Relaxed structures: MgCu2In2S5

Biaxial strain was applied to MgCu2In2S5 in the (010) plane. Positive strain is tensile. Indices refer to the conventional cell of the ordered crystal (Cm). The atoms and the rest of the lattice relaxed, so that the only stress is the imposed one.

MgCu2In2S5 (Cm), relaxed in PBEsol:
{"group": "Cm", "cell": {"a": 20.37, "b": 3.929, "c": 5.476, "beta": 105.51}, "sites": [["Cu", "2a", 0.0003, 0, 0.0022], ["Cu", "2a", 0.1956, 0, 0.2014], ["In", "2a", 0.0965, 0.5, 0.6077], ["In", "2a", 0.2976, 0.5, 0.8188], ["Mg", "2a", 0.4042, 0, 0.4173], ["S", "2a", 0.0983, 0, 0.3295], ["S", "2a", 0.1976, 0.5, 0.9907], ["S", "2a", 0.2936, 0, 0.5315], ["S", "2a", 0.4054, 0.5, 0.1551], ["S", "2a", 0.4991, 0, 0.7901]]}

MgCu2In2S5 (Cm), relaxed in r2SCAN+D4:
{"group": "Cm", "cell": {"a": 20.419, "b": 3.942, "c": 5.488, "beta": 105.52}, "sites": [["Cu", "2a", 0.0002, 0, 0.0025], ["Cu", "2a", 0.1958, 0, 0.2015], ["In", "2a", 0.0962, 0.5, 0.6079], ["In", "2a", 0.2977, 0.5, 0.8181], ["Mg", "2a", 0.4042, 0, 0.4161], ["S", "2a", 0.0986, 0, 0.3337], ["S", "2a", 0.1977, 0.5, 0.9866], ["S", "2a", 0.2949, 0, 0.5346], ["S", "2a", 0.4043, 0.5, 0.1573], ["S", "2a", 0.4986, 0, 0.7859]]}

MgCu2In2S5 (Cm), relaxed in HSE03:
{"group": "Cm", "cell": {"a": 20.587, "b": 3.973, "c": 5.545, "beta": 105.56}, "sites": [["Cu", "2a", 0.1961, 0, 0.2027], ["Cu", "2a", 0.4999, 0.5, 0.001], ["In", "2a", 0.0963, 0.5, 0.6083], ["In", "2a", 0.2977, 0.5, 0.8177], ["Mg", "2a", 0.4041, 0, 0.4152], ["S", "2a", 0.0987, 0, 0.3402], ["S", "2a", 0.1979, 0.5, 0.9805], ["S", "2a", 0.2961, 0, 0.5411], ["S", "2a", 0.4026, 0.5, 0.1572], ["S", "2a", 0.4988, 0, 0.7803]]}

MgCu2In2S5 (Cm), +1.5% biaxial strain in the (010) plane, relaxed in r2SCAN:
{"group": "Cm", "cell": {"a": 20.803, "b": 3.91, "c": 5.593, "beta": 105.53}, "sites": [["Cu", "2a", 0.0004, 0, 0.0052], ["Cu", "2a", 0.1956, 0, 0.2055], ["In", "2a", 0.0965, 0.5, 0.6102], ["In", "2a", 0.2975, 0.5, 0.8205], ["Mg", "2a", 0.4042, 0, 0.4175], ["S", "2a", 0.0985, 0, 0.3329], ["S", "2a", 0.1978, 0.5, 0.9833], ["S", "2a", 0.2949, 0, 0.5348], ["S", "2a", 0.4038, 0.5, 0.1529], ["S", "2a", 0.499, 0, 0.7815]]}

MgCu2In2S5 (Cm), +1.5% biaxial strain in the (010) plane, relaxed in PBEsol:
{"group": "Cm", "cell": {"a": 20.675, "b": 3.88, "c": 5.558, "beta": 105.51}, "sites": [["Cu", "2a", 0.0006, 0, 0.0057], ["Cu", "2a", 0.1955, 0, 0.2056], ["In", "2a", 0.0967, 0.5, 0.61], ["In", "2a", 0.2974, 0.5, 0.821], ["Mg", "2a", 0.4042, 0, 0.4186], ["S", "2a", 0.0983, 0, 0.3281], ["S", "2a", 0.1976, 0.5, 0.9877], ["S", "2a", 0.2935, 0, 0.5303], ["S", "2a", 0.4051, 0.5, 0.1508], ["S", "2a", 0.4993, 0, 0.7863]]}

MgCu2In2S5 (Cm), +1.5% biaxial strain in the (010) plane, relaxed in r2SCAN+D4:
{"group": "Cm", "cell": {"a": 20.726, "b": 3.894, "c": 5.57, "beta": 105.52}, "sites": [["Cu", "2a", 0.0004, 0, 0.0059], ["Cu", "2a", 0.1957, 0, 0.2056], ["In", "2a", 0.0964, 0.5, 0.6101], ["In", "2a", 0.2975, 0.5, 0.8203], ["Mg", "2a", 0.4042, 0, 0.4177], ["S", "2a", 0.0986, 0, 0.3324], ["S", "2a", 0.1978, 0.5, 0.9834], ["S", "2a", 0.2949, 0, 0.5338], ["S", "2a", 0.4039, 0.5, 0.1532], ["S", "2a", 0.4989, 0, 0.7819]]}

MgCu2In2S5 (Cm), +1.5% biaxial strain in the (010) plane, relaxed in HSE03:
{"group": "Cm", "cell": {"a": 20.896, "b": 3.93, "c": 5.628, "beta": 105.56}, "sites": [["Cu", "2a", 0, 0, 0.003], ["Cu", "2a", 0.1959, 0, 0.2062], ["In", "2a", 0.0965, 0.5, 0.6103], ["In", "2a", 0.2975, 0.5, 0.82], ["Mg", "2a", 0.4042, 0, 0.4168], ["S", "2a", 0.0987, 0, 0.3396], ["S", "2a", 0.1979, 0.5, 0.9772], ["S", "2a", 0.2963, 0, 0.5413], ["S", "2a", 0.402, 0.5, 0.1537], ["S", "2a", 0.4992, 0, 0.7761]]}

MgCu2In2S5 (Cm), +1.5% biaxial strain in the (010) plane, relaxed in HSE06:
{"group": "Cm", "cell": {"a": 20.882, "b": 3.927, "c": 5.624, "beta": 105.56}, "sites": [["Cu", "2a", 0.3041, 0.5, 0.7938], ["Cu", "2a", 0.5, 0.5, 0.997], ["In", "2a", 0.2026, 0, 0.1801], ["In", "2a", 0.4035, 0, 0.3896], ["Mg", "2a", 0.0958, 0.5, 0.5832], ["S", "2a", 0.0008, 0.5, 0.2241], ["S", "2a", 0.0981, 0, 0.8464], ["S", "2a", 0.2037, 0.5, 0.4584], ["S", "2a", 0.3021, 0, 0.0232], ["S", "2a", 0.4013, 0.5, 0.6599]]}

MgCu2In2S5 (Cm), +3% biaxial strain in the (010) plane, relaxed in r2SCAN:
{"group": "Cm", "cell": {"a": 21.11, "b": 3.868, "c": 5.676, "beta": 105.53}, "sites": [["Cu", "2a", 0.0006, 0, 0.0073], ["Cu", "2a", 0.1952, 0, 0.2083], ["In", "2a", 0.0966, 0.5, 0.6121], ["In", "2a", 0.2973, 0.5, 0.8225], ["Mg", "2a", 0.4043, 0, 0.4186], ["S", "2a", 0.0985, 0, 0.3323], ["S", "2a", 0.1978, 0.5, 0.9806], ["S", "2a", 0.295, 0, 0.5349], ["S", "2a", 0.4034, 0.5, 0.1497], ["S", "2a", 0.4993, 0, 0.7779]]}

MgCu2In2S5 (Cm), +3% biaxial strain in the (010) plane, relaxed in PBEsol:
{"group": "Cm", "cell": {"a": 20.981, "b": 3.836, "c": 5.641, "beta": 105.51}, "sites": [["Cu", "2a", 0.0008, 0, 0.0084], ["Cu", "2a", 0.1953, 0, 0.2091], ["In", "2a", 0.0969, 0.5, 0.6121], ["In", "2a", 0.2972, 0.5, 0.8229], ["Mg", "2a", 0.4043, 0, 0.4196], ["S", "2a", 0.0983, 0, 0.3272], ["S", "2a", 0.1977, 0.5, 0.9852], ["S", "2a", 0.2934, 0, 0.5298], ["S", "2a", 0.4048, 0.5, 0.1472], ["S", "2a", 0.4996, 0, 0.7828]]}

MgCu2In2S5 (Cm), +3% biaxial strain in the (010) plane, relaxed in r2SCAN+D4:
{"group": "Cm", "cell": {"a": 21.032, "b": 3.851, "c": 5.652, "beta": 105.52}, "sites": [["Cu", "2a", 0.3046, 0.5, 0.7911], ["Cu", "2a", 0.4994, 0.5, 0.9916], ["In", "2a", 0.2026, 0, 0.1777], ["In", "2a", 0.4034, 0, 0.3879], ["Mg", "2a", 0.0957, 0.5, 0.5811], ["S", "2a", 0.0008, 0.5, 0.2218], ["S", "2a", 0.0965, 0, 0.8503], ["S", "2a", 0.205, 0.5, 0.4664], ["S", "2a", 0.3022, 0, 0.0195], ["S", "2a", 0.4015, 0.5, 0.6684]]}

MgCu2In2S5 (Cm), +3% biaxial strain in the (010) plane, relaxed in HSE03:
{"group": "Cm", "cell": {"a": 21.205, "b": 3.892, "c": 5.711, "beta": 105.56}, "sites": [["Cu", "2a", 0.0003, 0, 0.004], ["Cu", "2a", 0.1955, 0, 0.2084], ["In", "2a", 0.0968, 0.5, 0.6121], ["In", "2a", 0.2973, 0.5, 0.8222], ["Mg", "2a", 0.4042, 0, 0.4181], ["S", "2a", 0.0988, 0, 0.3396], ["S", "2a", 0.1979, 0.5, 0.9742], ["S", "2a", 0.2965, 0, 0.5423], ["S", "2a", 0.4014, 0.5, 0.1511], ["S", "2a", 0.4996, 0, 0.7722]]}

MgCu2In2S5 (Cm), +3% biaxial strain in the (010) plane, relaxed in HSE06:
{"group": "Cm", "cell": {"a": 21.191, "b": 3.889, "c": 5.707, "beta": 105.56}, "sites": [["Cu", "2a", 0.0003, 0, 0.004], ["Cu", "2a", 0.1955, 0, 0.2085], ["In", "2a", 0.0968, 0.5, 0.6122], ["In", "2a", 0.2973, 0.5, 0.8221], ["Mg", "2a", 0.4042, 0, 0.4181], ["S", "2a", 0.0988, 0, 0.3401], ["S", "2a", 0.1979, 0.5, 0.9738], ["S", "2a", 0.2965, 0, 0.5427], ["S", "2a", 0.4013, 0.5, 0.1509], ["S", "2a", 0.4996, 0, 0.7719]]}

MgCu2In2S5 (Cm), +4.5% biaxial strain in the (010) plane, relaxed in r2SCAN:
{"group": "Cm", "cell": {"a": 21.418, "b": 3.832, "c": 5.758, "beta": 105.53}, "sites": [["Cu", "2a", 0.001, 0, 0.0083], ["Cu", "2a", 0.1946, 0, 0.2096], ["In", "2a", 0.0968, 0.5, 0.6139], ["In", "2a", 0.2972, 0.5, 0.8245], ["Mg", "2a", 0.4044, 0, 0.4195], ["S", "2a", 0.0986, 0, 0.3322], ["S", "2a", 0.1979, 0.5, 0.9782], ["S", "2a", 0.2951, 0, 0.536], ["S", "2a", 0.4029, 0.5, 0.1473], ["S", "2a", 0.4997, 0, 0.7747]]}

MgCu2In2S5 (Cm), +4.5% biaxial strain in the (010) plane, relaxed in PBEsol:
{"group": "Cm", "cell": {"a": 21.286, "b": 3.796, "c": 5.723, "beta": 105.51}, "sites": [["Cu", "2a", 0.3051, 0.5, 0.7883], ["Cu", "2a", 0.499, 0.5, 0.9898], ["In", "2a", 0.2029, 0, 0.1754], ["In", "2a", 0.403, 0, 0.386], ["Mg", "2a", 0.0956, 0.5, 0.5798], ["S", "2a", 0.0001, 0.5, 0.2202], ["S", "2a", 0.0955, 0, 0.8559], ["S", "2a", 0.2066, 0.5, 0.4701], ["S", "2a", 0.3023, 0, 0.017], ["S", "2a", 0.4017, 0.5, 0.6733]]}

MgCu2In2S5 (Cm), +4.5% biaxial strain in the (010) plane, relaxed in r2SCAN+D4:
{"group": "Cm", "cell": {"a": 21.338, "b": 3.814, "c": 5.734, "beta": 105.52}, "sites": [["Cu", "2a", 0.3051, 0.5, 0.7892], ["Cu", "2a", 0.4991, 0.5, 0.9902], ["In", "2a", 0.2028, 0, 0.1757], ["In", "2a", 0.4032, 0, 0.3861], ["Mg", "2a", 0.0956, 0.5, 0.5802], ["S", "2a", 0.0005, 0.5, 0.2252], ["S", "2a", 0.0969, 0, 0.8529], ["S", "2a", 0.205, 0.5, 0.4657], ["S", "2a", 0.3021, 0, 0.0219], ["S", "2a", 0.4015, 0.5, 0.6687]]}

MgCu2In2S5 (Cm), +4.5% biaxial strain in the (010) plane, relaxed in HSE03:
{"group": "Cm", "cell": {"a": 21.514, "b": 3.859, "c": 5.795, "beta": 105.56}, "sites": [["Cu", "2a", 0.3054, 0.5, 0.7916], ["Cu", "2a", 0.4991, 0.5, 0.9966], ["In", "2a", 0.2028, 0, 0.1753], ["In", "2a", 0.403, 0, 0.3862], ["Mg", "2a", 0.0958, 0.5, 0.5807], ["S", "2a", 0, 0.5, 0.2315], ["S", "2a", 0.0993, 0, 0.8504], ["S", "2a", 0.2033, 0.5, 0.4552], ["S", "2a", 0.302, 0, 0.0285], ["S", "2a", 0.4011, 0.5, 0.6597]]}

MgCu2In2S5 (Cm), +4.5% biaxial strain in the (010) plane, relaxed in HSE06:
{"group": "Cm", "cell": {"a": 21.499, "b": 3.856, "c": 5.79, "beta": 105.56}, "sites": [["Cu", "2a", 0.0009, 0, 0.0033], ["Cu", "2a", 0.1946, 0, 0.2085], ["In", "2a", 0.097, 0.5, 0.6139], ["In", "2a", 0.2972, 0.5, 0.8246], ["Mg", "2a", 0.4042, 0, 0.4192], ["S", "2a", 0, 0.5, 0.7682], ["S", "2a", 0.0989, 0, 0.3408], ["S", "2a", 0.1979, 0.5, 0.9711], ["S", "2a", 0.2968, 0, 0.5451], ["S", "2a", 0.4006, 0.5, 0.1495]]}

MgCu2In2S5 (Cm), +4.5% biaxial strain in the (010) plane, other dimensions held, relaxed in r2SCAN:
{"group": "Cm", "cell": {"a": 21.418, "b": 3.956, "c": 5.758, "beta": 105.53}, "sites": [["Cu", "2a", 0.0017, 0, 0.0006], ["Cu", "2a", 0.1934, 0, 0.2016], ["In", "2a", 0.097, 0.5, 0.6118], ["In", "2a", 0.2974, 0.5, 0.824], ["Mg", "2a", 0.4043, 0, 0.418], ["S", "2a", 0.0986, 0, 0.336], ["S", "2a", 0.1979, 0.5, 0.9809], ["S", "2a", 0.2953, 0, 0.5425], ["S", "2a", 0.4027, 0.5, 0.1516], ["S", "2a", 0.4999, 0, 0.7771]]}

MgCu2In2S5 (Cm), +4.5% biaxial strain in the (010) plane, other dimensions held, relaxed in PBEsol:
{"group": "Cm", "cell": {"a": 21.286, "b": 3.929, "c": 5.723, "beta": 105.51}, "sites": [["Cu", "2a", 0.0012, 0, 0.0037], ["Cu", "2a", 0.1945, 0, 0.2059], ["In", "2a", 0.0971, 0.5, 0.6118], ["In", "2a", 0.297, 0.5, 0.823], ["Mg", "2a", 0.4045, 0, 0.4177], ["S", "2a", 0.0001, 0.5, 0.7828], ["S", "2a", 0.0983, 0, 0.3304], ["S", "2a", 0.1978, 0.5, 0.9864], ["S", "2a", 0.2934, 0, 0.5352], ["S", "2a", 0.4044, 0.5, 0.1473]]}

MgCu2In2S5 (Cm), +4.5% biaxial strain in the (010) plane, other dimensions held, relaxed in r2SCAN+D4:
{"group": "Cm", "cell": {"a": 21.338, "b": 3.942, "c": 5.734, "beta": 105.52}, "sites": [["Cu", "2a", 0.0014, 0, 0.0022], ["Cu", "2a", 0.1939, 0, 0.2034], ["In", "2a", 0.0969, 0.5, 0.6118], ["In", "2a", 0.2974, 0.5, 0.8233], ["Mg", "2a", 0.4043, 0, 0.4179], ["S", "2a", 0.0986, 0, 0.3354], ["S", "2a", 0.1979, 0.5, 0.981], ["S", "2a", 0.2952, 0, 0.5406], ["S", "2a", 0.4029, 0.5, 0.1512], ["S", "2a", 0.4998, 0, 0.7774]]}

MgCu2In2S5 (Cm), +4.5% biaxial strain in the (010) plane, other dimensions held, relaxed in HSE03:
{"group": "Cm", "cell": {"a": 21.514, "b": 3.973, "c": 5.795, "beta": 105.56}, "sites": [["Cu", "2a", 0.3085, 0.5, 0.8061], ["Cu", "2a", 0.4956, 0.5, 0.0056], ["In", "2a", 0.2022, 0, 0.173], ["In", "2a", 0.4029, 0, 0.389], ["Mg", "2a", 0.0967, 0.5, 0.5803], ["S", "2a", 0.1, 0, 0.8426], ["S", "2a", 0.2028, 0.5, 0.4454], ["S", "2a", 0.3025, 0, 0.0275], ["S", "2a", 0.4011, 0.5, 0.6563], ["S", "2a", 0.4996, 0, 0.23]]}

MgCu2In2S5 (Cm), +4.5% biaxial strain in the (010) plane, other dimensions held, relaxed in HSE06 (doubtful: this method may have relaxed the cell to another structure than the given one):
{"group": "Cm", "cell": {"a": 21.499, "b": 3.97, "c": 5.79, "beta": 105.56}, "sites": [["Cu", "2a", 0.0201, 0, 0.9774], ["Cu", "2a", 0.1956, 0, 0.2052], ["In", "2a", 0.097, 0.5, 0.6061], ["In", "2a", 0.2945, 0.5, 0.8306], ["Mg", "2a", 0.3987, 0, 0.4214], ["S", "2a", 0.0003, 0.5, 0.7634], ["S", "2a", 0.1006, 0, 0.3431], ["S", "2a", 0.1947, 0.5, 0.9727], ["S", "2a", 0.2937, 0, 0.5577], ["S", "2a", 0.3931, 0.5, 0.1667]]}
